Relaxed structures from a DFT study of interstitial H in amorphous In-Ga oxide (In:Ga = 1:1)

They can include metastable forms and reference structures, such as a clean host or a free molecule. Learned potentials proposed many of the starting structures, and made any amorphous part.

A periodic cell (Ga36HIn36O108, charge +1), relaxed in r2SCAN:
181
Lattice="13.1439 0 0 0 13.1439 0 0 0 13.1439" pbc="T T T"
O 3.759 12.784 0.116
In 10.371 7.43 0.155
O 5.659 7.534 0.184
O 0.074 4.088 0.361
Ga 12.744 9.954 0.402
In 2.709 10.728 0.434
O 12.713 0.91 0.511
Ga 5.251 3.526 0.471
Ga 7.999 0.392 0.629
O 9.392 5.509 0.585
In 7.374 6.37 0.647
O 12.076 6.398 0.779
In 8.034 10.166 0.835
O 11.4 11.43 0.932
Ga 8.213 3.261 1.073
In 11.274 4.229 1.148
O 6.767 4.412 1.103
O 8.648 8.154 1.057
O 0.904 11.221 1.302
In 0.921 2.416 1.351
O 3.338 7.669 1.399
O 7.341 1.746 1.737
In 3.729 0.78 1.816
O 7.942 12.081 1.801
Ga 12 12.969 1.83
O 4.608 2.691 1.925
O 9.769 3.09 1.957
In 5.244 8.551 2.003
O 12.437 9.032 2.01
O 4.2 10.6 2.127
O 10.359 0.439 2.584
O 1.881 0.92 2.581
O 12.309 2.677 2.737
O 6.756 6.886 2.669
O 6.873 9.692 2.664
O 1.837 3.714 2.805
In 12.261 7.189 2.835
O 5.343 0.382 3.09
Ga 5.997 2.176 3.138
O 9.605 10.005 3.142
In 6.123 11.64 3.072
O 11.498 5.214 3.238
O 4.155 5.423 3.221
In 0.257 10.487 3.162
In 2.702 7.088 3.301
In 8.426 8.18 3.265
Ga 10.619 2.149 3.423
O 12.748 12.457 3.454
Ga 5.982 5.501 3.635
O 1.987 9.261 3.617
In 9.406 12.021 3.556
O 6.768 3.803 3.738
O 0.813 6.372 3.683
Ga 3.322 3.88 3.825
In 0.171 4.28 3.904
Ga 3.575 10.258 3.861
O 10.413 7.45 3.953
O 4.413 8.363 3.991
In 1.271 0.233 4.426
O 4.538 2.659 4.507
O 9.75 3.531 4.64
Ga 10.211 5.547 4.572
O 2.593 11.712 4.688
O 8.36 5.722 4.769
O 7.534 12.001 4.786
O 12.682 9.483 4.878
O 5.104 10.834 4.864
In 10.59 9.432 4.955
O 7.76 1.729 5.115
O 10.683 1.271 5.193
H 8.73 1.546 5.177
Ga 7.959 3.821 5.169
O 8.28 8.649 5.32
O 10.439 11.532 5.339
O 5.754 6.096 5.378
O 2.42 4.38 5.463
O 12.844 3.188 5.583
O 2.742 7.309 5.636
In 1.417 9.111 5.636
Ga 4.613 7.512 5.723
In 6.881 10.144 5.84
O 2.25 1.436 5.917
Ga 7.016 0.246 5.952
Ga 4.064 1.809 6.039
Ga 11.412 12.925 6.01
O 5.195 0.358 6.187
O 0.124 12.954 6.166
O 10.786 5.265 6.308
In 7.505 6.824 6.331
In 10.967 3.032 6.488
In 3.813 11.793 6.48
Ga 2.418 5.808 6.67
O 5.897 8.388 6.709
In 1.295 3.183 6.862
O 7.308 4.272 6.934
O 10.723 8.859 6.982
O 2.721 10.044 6.965
O 0.816 8.252 7.397
O 4.038 5.957 7.518
O 9.252 2.305 7.574
O 7.794 13.053 7.599
Ga 1.032 0.273 7.722
O 4.119 2.623 7.708
O 1.075 5.146 7.709
O 5.426 11.214 7.715
O 11.017 0.064 7.828
O 7.776 10.028 7.756
Ga 12.275 8.542 7.896
In 5.325 4.366 7.998
O 8.707 7.134 8.04
Ga 9.215 8.974 8.015
O 2.895 13.024 8.111
In 10.549 5.588 8.286
O 0.676 1.962 8.407
Ga 2.343 8.877 8.415
Ga 9.354 0.57 8.534
Ga 8.208 3.485 8.486
O 11.606 3.732 8.501
In 5.876 9.392 8.694
Ga 6.44 12.405 8.698
O 4.085 8.42 8.837
O 12.036 6.901 8.852
O 0.45 12.199 8.949
Ga 3.976 1.191 9.12
O 5.799 0.835 9.348
O 6.003 6.129 9.288
O 11.991 9.684 9.295
In 11.618 11.764 9.337
Ga 0.565 5.877 9.413
Ga 4.031 6.641 9.436
O 6.655 3.376 9.482
O 9.026 4.842 9.486
O 2.051 7.023 9.451
O 9.537 12.017 9.617
Ga 12.714 2.851 9.674
O 9.261 9.09 9.875
O 1.761 9.725 9.912
O 3.882 4.81 10.015
In 2.165 11.699 10.037
O 8.978 1.587 10.123
In 7.88 7.061 10.07
O 6.739 11.299 10.159
O 3.014 2.042 10.435
O 0.646 4.239 10.407
Ga 8.502 10.73 10.437
O 6.542 8.631 10.532
In 11.395 8.224 10.643
O 3.901 12.731 10.613
O 11.957 1.537 10.782
In 6.978 1.713 10.961
In 5.754 4.704 10.994
O 9.89 6.852 11.245
O 13.067 6.855 11.191
In 1.836 8.099 11.309
In 2.585 3.906 11.448
O 3.936 7.49 11.422
O 11.861 11.996 11.435
Ga 10.113 1.926 11.648
In 9.31 4.776 11.64
O 1.426 12.902 11.643
O 7.396 5.784 11.717
Ga 12.877 0.341 11.9
Ga 2.945 0.821 11.884
Ga 5.304 8.822 11.935
O 3.925 10.187 11.939
In 5.375 11.831 11.921
O 5.497 2.791 11.961
O 10.891 3.568 12.119
O 9.008 10.82 12.236
O 6.813 0.148 12.382
O 8.37 2.859 12.362
O 2.037 5.925 12.475
O 11.393 9.096 12.519
Ga 10.438 11.895 12.576
Ga 0.226 5.732 12.696
O 9.685 0.468 12.833
O 4.391 4.915 12.788
O 1.214 9.357 12.766
O 2.486 2.307 12.997
O 6.24 10.182 12.976
Ga 3.742 6.589 13.102

A periodic cell (Ga36HIn36O108, charge +1), relaxed in HSE06:
181
Lattice="13.1439 0 0 0 13.1439 0 0 0 13.1439" pbc="T T T"
In 10.361 7.432 0.148
O 3.734 12.798 0.113
O 5.682 7.575 0.194
O 0.043 4.1 0.38
Ga 12.759 9.936 0.409
In 2.72 10.714 0.438
O 12.733 0.906 0.522
Ga 5.277 3.544 0.473
Ga 7.982 0.379 0.626
O 9.388 5.529 0.577
In 7.365 6.371 0.649
O 12.067 6.413 0.781
In 8.007 10.163 0.801
O 11.435 11.433 0.915
Ga 8.223 3.245 1.069
In 11.254 4.243 1.14
O 6.796 4.411 1.123
O 8.652 8.168 1.053
O 0.932 11.18 1.313
In 0.919 2.435 1.352
O 3.349 7.636 1.415
O 7.352 1.74 1.74
In 3.728 0.772 1.815
O 7.951 12.065 1.795
Ga 12.02 12.961 1.836
O 4.616 2.672 1.892
O 9.779 3.089 1.954
In 5.242 8.533 2.018
O 12.452 9.024 2.019
O 4.201 10.578 2.126
O 10.389 0.422 2.612
O 1.898 0.957 2.594
O 6.871 9.693 2.634
O 12.311 2.683 2.743
O 6.765 6.882 2.675
O 1.827 3.734 2.811
In 12.246 7.188 2.837
O 5.356 0.365 3.049
Ga 5.982 2.17 3.12
In 6.133 11.63 3.075
O 11.484 5.225 3.239
In 8.434 8.203 3.249
O 9.616 10.004 3.175
In 0.265 10.47 3.166
O 4.154 5.418 3.259
In 2.699 7.073 3.304
Ga 10.629 2.149 3.423
O 12.798 12.44 3.437
Ga 5.988 5.5 3.649
O 1.993 9.269 3.646
In 9.409 12.013 3.556
O 0.806 6.384 3.672
O 6.736 3.786 3.767
Ga 3.31 3.874 3.839
In 0.152 4.29 3.879
Ga 3.577 10.267 3.862
O 10.404 7.452 3.959
O 4.399 8.356 3.985
In 1.295 0.227 4.421
O 4.501 2.614 4.476
O 9.739 3.53 4.636
Ga 10.194 5.547 4.574
O 2.639 11.744 4.683
O 8.346 5.706 4.781
O 7.539 11.995 4.785
O 12.686 9.47 4.877
O 5.122 10.816 4.856
In 10.603 9.436 4.967
O 7.777 1.718 5.135
O 10.698 1.289 5.202
H 8.743 1.546 5.2
Ga 7.95 3.809 5.176
O 8.261 8.644 5.298
O 10.46 11.54 5.322
O 5.764 6.115 5.384
O 2.438 4.354 5.485
O 12.816 3.258 5.578
In 1.407 9.063 5.636
O 2.756 7.288 5.655
Ga 4.621 7.528 5.702
In 6.887 10.139 5.831
O 2.235 1.445 5.927
Ga 7.014 0.241 5.953
Ga 4.054 1.8 6.037
Ga 11.412 12.935 6.013
O 0.123 12.976 6.148
O 5.191 0.346 6.168
O 10.732 5.268 6.321
In 7.512 6.845 6.313
In 10.948 3.047 6.478
In 3.822 11.783 6.481
Ga 2.453 5.778 6.68
O 5.892 8.399 6.698
In 1.253 3.191 6.843
O 7.298 4.234 6.94
O 2.727 10.024 6.924
O 10.71 8.873 6.997
O 0.802 8.28 7.415
O 4.054 5.906 7.544
O 9.27 2.303 7.599
O 7.782 13.059 7.604
Ga 1.035 0.282 7.701
O 4.167 2.6 7.705
O 1.092 5.146 7.709
O 7.76 10.024 7.737
O 5.408 11.217 7.737
O 11.007 0.04 7.828
Ga 12.259 8.543 7.914
In 5.348 4.341 8.012
O 8.671 7.143 8.041
Ga 9.196 8.975 8.026
O 2.893 13.024 8.102
In 10.562 5.576 8.297
O 0.671 1.966 8.39
Ga 2.357 8.889 8.397
Ga 9.352 0.561 8.539
Ga 8.213 3.485 8.489
O 11.616 3.734 8.479
In 5.864 9.39 8.678
Ga 6.442 12.401 8.706
O 4.086 8.398 8.818
O 12.035 6.894 8.862
O 0.44 12.197 8.916
Ga 3.981 1.188 9.116
O 5.997 6.109 9.309
O 11.971 9.674 9.318
In 11.618 11.759 9.338
O 5.794 0.818 9.376
Ga 0.582 5.875 9.41
Ga 4.031 6.624 9.426
O 6.668 3.376 9.493
O 9.042 4.839 9.483
O 2.054 7.03 9.45
O 9.541 12 9.601
Ga 12.711 2.854 9.658
O 9.226 9.087 9.879
O 1.8 9.751 9.891
In 2.14 11.73 10.019
O 8.968 1.565 10.136
O 3.877 4.816 10.053
In 7.86 7.074 10.069
O 6.747 11.302 10.161
O 3.033 2.04 10.433
O 0.642 4.237 10.389
Ga 8.504 10.737 10.445
O 6.501 8.621 10.507
O 3.877 12.722 10.616
In 11.417 8.206 10.662
O 11.954 1.574 10.794
In 6.973 1.716 10.966
In 5.757 4.711 11.002
O 9.899 6.86 11.242
O 13.1 6.862 11.201
In 1.847 8.134 11.279
In 2.566 3.896 11.433
O 3.91 7.508 11.447
O 11.84 12.04 11.421
In 9.301 4.792 11.639
O 1.403 12.932 11.606
Ga 10.093 1.935 11.653
O 7.403 5.8 11.715
Ga 12.864 0.37 11.901
Ga 2.925 0.826 11.88
Ga 5.3 8.832 11.938
In 5.36 11.845 11.902
O 5.519 2.815 11.965
O 3.927 10.192 11.962
O 10.861 3.579 12.127
O 9.025 10.824 12.239
O 6.793 0.156 12.384
O 8.367 2.865 12.359
O 2.046 5.849 12.497
O 11.407 9.079 12.526
Ga 10.444 11.908 12.585
Ga 0.233 5.742 12.716
O 9.674 0.471 12.841
O 4.463 4.958 12.808
O 1.22 9.351 12.752
O 6.253 10.214 12.922
O 2.446 2.324 12.969
Ga 3.718 6.583 13.098

A periodic cell (Ga36HIn36O108, charge +1), relaxed in r2SCAN:
181
Lattice="13.1439 0 0 0 13.1439 0 0 0 13.1439" pbc="T T T"
In 10.372 7.447 0.135
O 3.774 12.796 0.129
O 5.66 7.543 0.181
O 0.074 4.083 0.359
Ga 12.747 9.953 0.42
In 2.702 10.754 0.438
O 12.696 0.917 0.54
Ga 5.238 3.512 0.52
Ga 7.984 0.391 0.616
O 9.41 5.548 0.55
In 7.383 6.388 0.637
O 12.08 6.403 0.772
In 8.005 10.171 0.807
Ga 8.167 3.245 1.04
O 6.774 4.435 1.023
O 8.652 8.175 1.043
O 11.363 11.453 0.992
In 11.266 4.266 1.102
O 0.879 11.223 1.311
In 0.919 2.411 1.366
O 3.336 7.655 1.407
O 7.33 1.736 1.71
In 3.763 0.841 1.812
O 7.952 12.077 1.786
O 9.745 3.147 1.9
Ga 11.985 12.993 1.877
O 4.655 2.72 2.024
In 5.235 8.544 2.005
O 12.427 9.031 2.03
O 4.18 10.577 2.115
O 1.896 0.905 2.574
O 6.866 9.705 2.641
O 10.353 0.483 2.677
O 6.771 6.905 2.668
O 12.295 2.678 2.751
O 1.843 3.7 2.807
In 12.253 7.171 2.827
O 5.321 0.364 3.098
In 6.106 11.64 3.069
O 4.151 5.442 3.23
In 8.424 8.204 3.249
O 9.615 10.005 3.154
In 0.254 10.492 3.177
Ga 6.105 2.124 3.327
Ga 10.563 2.244 3.34
O 11.489 5.192 3.253
In 2.693 7.079 3.312
O 12.748 12.471 3.492
O 6.811 3.89 3.637
Ga 5.983 5.522 3.633
O 1.972 9.241 3.62
In 9.372 12.011 3.55
O 0.799 6.365 3.688
Ga 3.36 3.86 3.795
In 0.189 4.272 3.924
Ga 3.569 10.241 3.854
O 10.409 7.443 3.953
O 4.411 8.362 3.993
In 1.303 0.226 4.427
O 4.576 2.707 4.574
Ga 10.215 5.542 4.587
O 9.782 3.419 4.673
O 2.564 11.667 4.696
O 8.393 5.643 4.829
O 7.529 12.001 4.778
O 7.393 1.78 4.851
O 12.683 9.549 4.925
O 5.093 10.826 4.857
In 10.591 9.414 4.956
Ga 7.926 3.678 5.133
O 10.769 1.192 5.33
O 8.273 8.651 5.308
O 2.393 4.386 5.427
O 5.766 6.111 5.38
O 10.416 11.518 5.351
H 9.821 1.187 5.543
O 12.868 3.135 5.591
O 2.751 7.314 5.649
In 1.427 9.133 5.647
Ga 4.622 7.522 5.724
In 6.878 10.166 5.846
Ga 7.005 0.333 5.869
O 2.269 1.424 5.905
Ga 4.084 1.797 6.058
Ga 11.501 12.754 6.102
O 5.172 0.326 6.228
O 0.179 12.896 6.201
O 10.833 5.277 6.315
In 7.523 6.824 6.309
In 3.805 11.787 6.482
In 11.043 3.111 6.559
Ga 2.425 5.795 6.656
O 5.907 8.394 6.712
In 1.348 3.161 6.862
O 7.29 4.164 6.923
O 10.724 8.847 6.984
O 2.721 10.044 6.993
O 0.82 8.243 7.392
O 9.301 2.276 7.522
O 4.041 5.921 7.521
O 7.792 13.103 7.536
O 4.076 2.622 7.729
O 1.086 5.124 7.704
O 5.434 11.201 7.694
Ga 1.036 0.258 7.778
O 7.787 10.04 7.751
O 11.039 0 7.863
Ga 12.282 8.538 7.891
In 5.345 4.338 7.991
O 8.712 7.135 8.037
Ga 9.218 8.983 8.02
O 2.885 13.014 8.128
In 10.522 5.627 8.297
O 0.644 1.962 8.398
Ga 2.344 8.855 8.426
Ga 9.357 0.54 8.524
Ga 8.219 3.43 8.471
O 11.612 3.775 8.557
Ga 6.446 12.422 8.641
In 5.871 9.398 8.689
O 12.045 6.9 8.848
O 4.089 8.402 8.838
O 0.447 12.204 9.018
Ga 3.959 1.181 9.136
O 5.788 0.828 9.338
O 6.005 6.113 9.286
O 11.986 9.679 9.291
Ga 0.571 5.862 9.401
Ga 4.038 6.618 9.424
In 11.618 11.747 9.403
O 6.665 3.361 9.494
O 9.014 4.815 9.458
O 2.054 7.01 9.453
O 9.526 12.025 9.628
Ga 12.725 2.857 9.703
O 9.254 9.102 9.877
O 1.744 9.703 9.918
O 3.893 4.801 10.036
O 8.979 1.602 10.083
In 7.857 7.07 10.058
O 6.732 11.317 10.121
In 2.166 11.668 10.086
O 0.66 4.24 10.425
Ga 8.482 10.738 10.436
O 2.994 2.036 10.454
O 6.532 8.645 10.528
In 11.409 8.223 10.643
O 3.886 12.74 10.617
O 11.966 1.527 10.797
In 6.966 1.709 10.952
In 5.76 4.685 11.016
O 9.895 6.857 11.211
O 13.066 6.855 11.192
In 1.837 8.087 11.322
O 3.933 7.489 11.432
In 2.604 3.906 11.472
O 11.861 11.985 11.489
Ga 10.103 1.933 11.633
In 9.303 4.784 11.612
O 7.398 5.798 11.702
O 1.428 12.886 11.694
Ga 12.877 0.336 11.933
Ga 2.943 0.82 11.907
Ga 5.282 8.826 11.926
O 3.9 10.204 11.92
In 5.368 11.839 11.896
O 5.492 2.776 11.996
O 10.892 3.58 12.088
O 9.005 10.827 12.232
O 8.373 2.86 12.325
O 6.829 0.13 12.35
O 2.036 5.934 12.478
O 11.399 9.114 12.52
Ga 10.425 11.903 12.618
Ga 0.231 5.726 12.687
O 9.684 0.483 12.836
O 4.372 4.895 12.809
O 1.216 9.363 12.774
O 6.22 10.191 12.947
O 2.506 2.305 13.032
Ga 3.747 6.582 13.111

A periodic cell (Ga36HIn36O108, charge +1), relaxed in HSE06:
181
Lattice="13.1439 0 0 0 13.1439 0 0 0 13.1439" pbc="T T T"
In 10.361 7.452 0.129
O 3.748 12.811 0.129
O 5.679 7.576 0.191
O 0.048 4.1 0.377
Ga 12.764 9.934 0.426
In 2.714 10.737 0.444
Ga 5.262 3.528 0.524
O 9.405 5.567 0.54
Ga 7.972 0.38 0.616
O 12.716 0.915 0.551
In 7.377 6.392 0.64
O 12.067 6.418 0.775
In 7.986 10.172 0.78
Ga 8.177 3.234 1.03
O 6.801 4.437 1.038
O 8.655 8.189 1.041
O 11.396 11.458 0.976
In 11.247 4.285 1.085
O 0.908 11.182 1.319
In 0.92 2.43 1.367
O 3.349 7.624 1.424
O 7.351 1.731 1.714
In 3.767 0.83 1.817
O 7.967 12.064 1.783
O 9.756 3.152 1.889
Ga 12.005 12.986 1.881
O 4.671 2.696 1.997
In 5.233 8.53 2.018
O 12.442 9.022 2.037
O 4.182 10.554 2.116
O 1.915 0.943 2.589
O 6.863 9.705 2.614
O 10.383 0.472 2.703
O 6.778 6.905 2.674
O 12.298 2.686 2.753
O 1.833 3.72 2.813
In 12.239 7.172 2.831
O 5.341 0.342 3.06
In 6.121 11.628 3.076
In 8.43 8.229 3.234
O 9.624 10.009 3.182
In 0.262 10.475 3.179
Ga 6.095 2.115 3.322
Ga 10.568 2.251 3.327
O 11.473 5.204 3.257
O 4.146 5.437 3.268
In 2.691 7.067 3.315
O 12.796 12.453 3.472
Ga 5.983 5.528 3.646
O 1.979 9.25 3.648
In 9.379 12.009 3.552
O 6.778 3.885 3.663
O 0.793 6.375 3.675
Ga 3.344 3.857 3.813
In 0.166 4.282 3.896
Ga 3.573 10.25 3.857
O 10.401 7.449 3.958
O 4.397 8.357 3.986
In 1.324 0.219 4.422
O 4.535 2.658 4.546
Ga 10.199 5.55 4.589
O 9.767 3.405 4.666
O 2.613 11.701 4.691
O 8.383 5.629 4.845
O 7.537 11.997 4.779
O 7.37 1.772 4.851
O 12.686 9.524 4.917
O 5.114 10.807 4.851
In 10.601 9.417 4.966
Ga 7.913 3.667 5.136
O 10.778 1.2 5.347
O 8.257 8.65 5.288
O 10.443 11.522 5.334
O 2.408 4.362 5.449
O 5.777 6.135 5.385
H 9.833 1.193 5.547
O 12.838 3.198 5.581
In 1.416 9.084 5.648
O 2.765 7.294 5.668
Ga 4.629 7.542 5.705
In 6.887 10.164 5.842
Ga 6.99 0.327 5.868
O 2.246 1.432 5.921
Ga 4.067 1.787 6.061
Ga 11.502 12.762 6.109
O 5.157 0.311 6.211
O 0.177 12.911 6.184
O 10.789 5.279 6.323
In 7.53 6.849 6.291
In 11.018 3.125 6.547
In 3.812 11.772 6.485
Ga 2.461 5.766 6.666
O 5.903 8.407 6.702
In 1.299 3.17 6.844
O 7.28 4.121 6.928
O 10.712 8.864 6.999
O 2.727 10.022 6.954
O 0.805 8.271 7.413
O 9.315 2.272 7.543
O 4.056 5.868 7.545
O 7.777 13.11 7.537
O 4.126 2.596 7.731
O 1.1 5.127 7.702
O 7.773 10.035 7.736
O 5.419 11.202 7.715
Ga 1.041 0.265 7.756
Ga 12.265 8.539 7.91
O 11.028 13.119 7.865
In 5.368 4.311 8.004
O 8.685 7.14 8.036
Ga 9.201 8.982 8.033
O 2.882 13.012 8.125
In 10.53 5.619 8.305
O 0.64 1.964 8.383
Ga 2.356 8.865 8.412
Ga 9.353 0.53 8.527
Ga 8.223 3.426 8.475
O 11.62 3.777 8.531
Ga 6.449 12.416 8.649
In 5.859 9.396 8.675
O 4.09 8.378 8.816
O 12.043 6.893 8.857
O 0.435 12.198 8.981
Ga 3.967 1.176 9.136
O 6.003 6.092 9.304
O 11.967 9.667 9.317
O 5.786 0.809 9.367
Ga 0.588 5.859 9.398
Ga 4.04 6.599 9.412
In 11.615 11.74 9.404
O 6.677 3.358 9.504
O 9.03 4.808 9.454
O 2.057 7.015 9.453
O 9.527 12.007 9.613
Ga 12.722 2.861 9.685
O 9.215 9.096 9.882
O 1.788 9.727 9.903
O 8.97 1.581 10.093
O 3.89 4.809 10.073
In 7.837 7.081 10.055
O 6.739 11.318 10.125
In 2.14 11.7 10.066
O 0.661 4.238 10.405
Ga 8.482 10.743 10.445
O 3.019 2.036 10.456
O 6.492 8.631 10.504
O 3.865 12.728 10.622
In 11.435 8.201 10.662
O 11.961 1.564 10.807
In 6.963 1.711 10.959
In 5.763 4.69 11.023
O 9.905 6.864 11.211
O 13.094 6.861 11.202
In 1.85 8.112 11.298
In 2.591 3.901 11.463
O 3.913 7.506 11.457
O 11.842 12.028 11.473
Ga 10.088 1.943 11.634
In 9.293 4.8 11.609
O 7.402 5.813 11.7
O 1.404 12.919 11.654
Ga 12.864 0.366 11.933
Ga 2.925 0.826 11.905
Ga 5.28 8.835 11.931
In 5.355 11.851 11.882
O 5.518 2.8 12.002
O 3.908 10.208 11.95
O 10.864 3.594 12.093
O 9.022 10.832 12.236
O 8.372 2.868 12.317
O 6.81 0.138 12.356
O 2.043 5.878 12.494
O 11.414 9.097 12.527
Ga 10.432 11.916 12.625
Ga 0.239 5.74 12.709
O 9.675 0.488 12.841
O 4.423 4.923 12.825
O 1.224 9.353 12.762
O 6.24 10.217 12.897
O 2.466 2.325 13.004
Ga 3.73 6.576 13.109

A periodic cell (Ga36HIn36O108, charge -1), relaxed in r2SCAN:
181
Lattice="13.1439 0 0 0 13.1439 0 0 0 13.1439" pbc="T T T"
Ga 0.561 5.96 0.113
O 3.77 12.826 0.1
In 10.395 7.517 0.209
O 5.922 7.817 0.16
Ga 12.803 10.086 0.322
O 0.078 4.189 0.454
In 2.815 10.811 0.49
Ga 7.952 0.377 0.639
O 12.638 1.002 0.57
Ga 5.391 3.627 0.573
O 9.423 5.573 0.591
In 7.369 6.375 0.631
In 7.902 10.169 0.773
O 11.976 6.437 0.968
O 11.451 11.493 0.961
Ga 8.326 3.207 1.106
O 8.661 8.224 1.059
In 11.286 4.342 1.188
O 6.969 4.404 1.157
O 3.435 7.79 1.198
O 1 11.176 1.326
In 0.896 2.501 1.395
H 1.251 6.655 1.491
In 3.753 0.943 1.749
O 7.375 1.743 1.747
O 7.944 12.063 1.795
O 12.597 9.012 1.866
Ga 11.963 13.046 1.889
O 4.657 2.82 2.01
O 9.872 3.115 2.013
In 5.277 8.565 2.003
O 4.219 10.584 2.139
O 1.916 1.041 2.582
O 10.345 0.464 2.669
O 1.856 3.919 2.744
O 6.774 6.934 2.669
O 6.887 9.73 2.669
O 12.393 2.655 2.877
O 5.325 0.405 3.007
In 2.607 7.002 2.954
In 12.273 7.287 2.958
In 0.234 10.464 3.147
In 6.078 11.666 3.07
O 4.167 5.476 3.165
In 8.451 8.225 3.242
O 9.665 10.016 3.196
Ga 6.131 2.14 3.335
O 11.626 5.242 3.392
Ga 10.677 2.161 3.525
O 1.955 9.252 3.539
O 12.776 12.44 3.454
Ga 5.999 5.548 3.628
In 9.399 12.02 3.596
Ga 3.413 3.85 3.706
O 6.794 3.913 3.697
O 4.299 8.31 3.886
Ga 3.516 10.23 3.875
In 0.265 4.304 4.03
O 10.361 7.421 3.952
O 0.846 6.641 4.076
In 1.287 0.224 4.396
O 4.597 2.688 4.537
O 2.696 11.815 4.538
Ga 10.233 5.529 4.639
O 9.784 3.503 4.704
O 12.58 9.233 4.691
O 5.123 10.76 4.823
O 7.543 12.019 4.776
O 7.38 1.812 4.856
O 8.392 5.665 4.866
In 10.534 9.404 5.044
O 10.917 1.273 5.246
Ga 7.94 3.693 5.162
O 2.442 4.286 5.348
O 8.322 8.668 5.329
O 5.76 6.147 5.362
In 1.264 8.509 5.378
O 10.474 11.518 5.385
Ga 4.661 7.61 5.585
O 12.895 3.224 5.679
O 2.295 1.445 5.764
In 6.922 10.189 5.828
Ga 7.061 0.36 5.869
O 2.891 7.24 5.859
Ga 4.1 1.735 6.001
Ga 11.482 12.891 6.06
O 5.216 0.287 6.187
O 0.199 12.817 6.219
In 7.518 6.811 6.343
O 10.84 5.298 6.375
In 3.78 11.744 6.399
In 11.003 3.018 6.515
O 2.737 9.888 6.531
Ga 2.616 5.611 6.602
O 5.935 8.417 6.642
In 1.396 3.023 6.856
O 7.307 4.158 6.971
O 10.781 8.844 7.092
O 0.801 8.206 7.353
O 9.287 2.259 7.578
O 1.198 5.011 7.6
O 4.118 5.671 7.608
O 7.761 13.118 7.561
O 4.05 2.515 7.706
O 7.787 10.039 7.744
O 5.379 11.184 7.696
Ga 1.01 0.088 7.836
O 11.044 0.007 7.878
O 2.876 12.998 7.942
Ga 12.332 8.505 8.028
In 5.382 4.148 8.064
O 8.723 7.13 8.056
Ga 2.456 8.906 8.063
Ga 9.22 8.976 8.065
O 0.652 1.834 8.397
In 10.62 5.601 8.356
Ga 9.353 0.536 8.53
Ga 8.282 3.454 8.517
O 11.621 3.712 8.507
In 5.839 9.366 8.63
Ga 6.393 12.433 8.616
O 4.081 8.291 8.68
O 12.224 6.803 9.021
Ga 3.847 1.024 9.105
O 0.437 12.106 9.14
Ga 0.726 5.688 9.252
O 6.038 6.139 9.345
O 5.683 0.771 9.43
Ga 4.044 6.527 9.375
O 11.988 9.603 9.435
In 11.575 11.705 9.405
O 6.722 3.35 9.541
O 9.097 4.81 9.506
O 2.1 6.85 9.506
Ga 12.703 2.768 9.633
O 1.836 9.624 9.597
O 9.5 11.965 9.582
O 9.125 9.07 9.912
O 8.943 1.552 10.122
O 3.96 4.748 10.145
In 7.882 7.163 10.084
O 6.708 11.373 10.112
O 0.661 4.147 10.307
O 2.953 1.971 10.417
Ga 8.428 10.73 10.438
O 6.471 8.714 10.495
In 1.883 11.405 10.53
O 3.666 12.64 10.576
O 11.896 1.529 10.771
In 11.744 8.099 10.851
In 6.935 1.747 10.996
In 5.85 4.771 11.052
In 1.951 8.243 11.165
O 10.092 6.868 11.263
In 2.521 3.803 11.383
O 3.949 7.539 11.419
O 11.801 12.026 11.485
Ga 10.046 1.936 11.668
In 9.42 4.839 11.666
O 7.541 5.861 11.689
O 0.254 7.083 11.711
In 5.311 11.941 11.77
O 1.309 12.968 11.805
Ga 2.867 0.806 11.894
Ga 5.296 8.923 11.932
O 3.831 10.201 11.881
Ga 12.759 0.405 11.975
O 5.472 2.879 12.04
O 10.899 3.528 12.179
O 1.145 9.938 12.217
O 8.953 10.839 12.234
O 6.763 0.195 12.381
O 8.382 2.866 12.359
O 11.375 9.22 12.548
O 2.28 5.518 12.582
Ga 10.394 11.869 12.639
O 9.649 0.456 12.857
O 6.148 10.393 12.895
O 2.493 2.287 13.034
O 4.994 5.275 12.997
Ga 3.751 6.556 13.006
